Relaxed crystal structures

Zr2Ni2Pd (P4/mbm), relaxed in r2SCAN:
{"group": "P4/mbm", "cell": {"a": 6.968, "c": 3.273}, "sites": [["Zr", "4g", 0.1743, 0.6743, 0], ["Ni", "4h", 0.3748, 0.8748, 0.5], ["Pd", "2b", 0, 0, 0.5]]}

Zr3PdGa3 (C2/m), relaxed in r2SCAN:
{"group": "C2/m", "cell": {"a": 10.332, "b": 4.017, "c": 13.261, "beta": 109.49}, "sites": [["Zr", "4i", 0.0215, 0, 0.3754], ["Zr", "4i", 0.1087, 0, 0.9216], ["Zr", "4i", 0.237, 0, 0.2254], ["Pd", "4i", 0.2674, 0, 0.6005], ["Ga", "4i", 0.3762, 0, 0.4508], ["Ga", "4i", 0.3848, 0, 0.9266], ["Ga", "4i", 0.479, 0, 0.7717]]}

Zr3PdGa3 (Cmcm), relaxed in r2SCAN:
{"group": "Cmcm", "cell": {"a": 3.774, "b": 10.236, "c": 13.345}, "sites": [["Zr", "8f", 0, 0.3026, 0.0992], ["Zr", "4c", 0, 0.0048, 0.25], ["Pd", "4a", 0, 0, 0], ["Ga", "8f", 0, 0.5885, 0.1011], ["Ga", "4c", 0, 0.7358, 0.25]]}

ZrPdCu (I4mm), relaxed in r2SCAN:
{"group": "I4mm", "cell": {"a": 3.416, "c": 8.382}, "sites": [["Zr", "2a", 0, 0, 0], ["Pd", "2a", 0, 0, 0.3325], ["Cu", "2a", 0, 0, 0.6681]]}

Zr2Pd2Ag (I4/mmm), relaxed in r2SCAN:
{"group": "I4/mmm", "cell": {"a": 3.489, "c": 15.193}, "sites": [["Zr", "4e", 0, 0, 0.3854], ["Pd", "4e", 0, 0, 0.1971], ["Ag", "2a", 0, 0, 0]]}

ZrPdAl2 (Cmcm), relaxed in r2SCAN:
{"group": "Cmcm", "cell": {"a": 4.23, "b": 9.914, "c": 6.502}, "sites": [["Zr", "4c", 0, 0.0727, 0.25], ["Pd", "4c", 0, 0.7927, 0.25], ["Al", "8f", 0, 0.3682, 0.0487]]}

Zr2PdAl2 (P4/mbm), relaxed in r2SCAN:
{"group": "P4/mbm", "cell": {"a": 6.49, "c": 4.381}, "sites": [["Zr", "4g", 0.1681, 0.6681, 0], ["Al", "4h", 0.3595, 0.8595, 0.5], ["Pd", "2b", 0, 0, 0.5]]}

Zr2PdAl2 (Pbam), no spin, relaxed in r2SCAN:
{"group": "Pbam", "cell": {"a": 6.67, "b": 6.307, "c": 4.385}, "sites": [["Zr", "4g", 0.1483, 0.6882, 0], ["Al", "4h", 0.3533, 0.8675, 0.5], ["Pd", "2b", 0, 0, 0.5]]}

Zr2Rh3Pd3 (Pmmm), relaxed in r2SCAN:
{"group": "Pmmm", "cell": {"a": 3.966, "b": 4.029, "c": 7.8}, "sites": [["Zr", "2q", 0, 0, 0.2453], ["Rh", "1b", 0.5, 0, 0], ["Rh", "1d", 0.5, 0, 0.5], ["Rh", "1e", 0, 0.5, 0], ["Pd", "1g", 0, 0.5, 0.5], ["Pd", "2t", 0.5, 0.5, 0.2493]]}

ZrRh3 (Pm-3m), no spin, relaxed in r2SCAN:
{"group": "Pm-3m", "cell": {"a": 3.93}, "sites": [["Zr", "1a", 0, 0, 0], ["Rh", "3c", 0, 0.5, 0.5]]}

ZrPd3 (P63/mmc), no spin, relaxed in r2SCAN:
{"group": "P6_3/mmc", "cell": {"a": 5.643, "c": 9.281}, "sites": [["Zr", "2a", 0, 0, 0], ["Zr", "2c", "1/3", "2/3", 0.25], ["Pd", "6g", 0.5, 0, 0], ["Pd", "6h", 0.8304, 0.6608, 0.25]]}
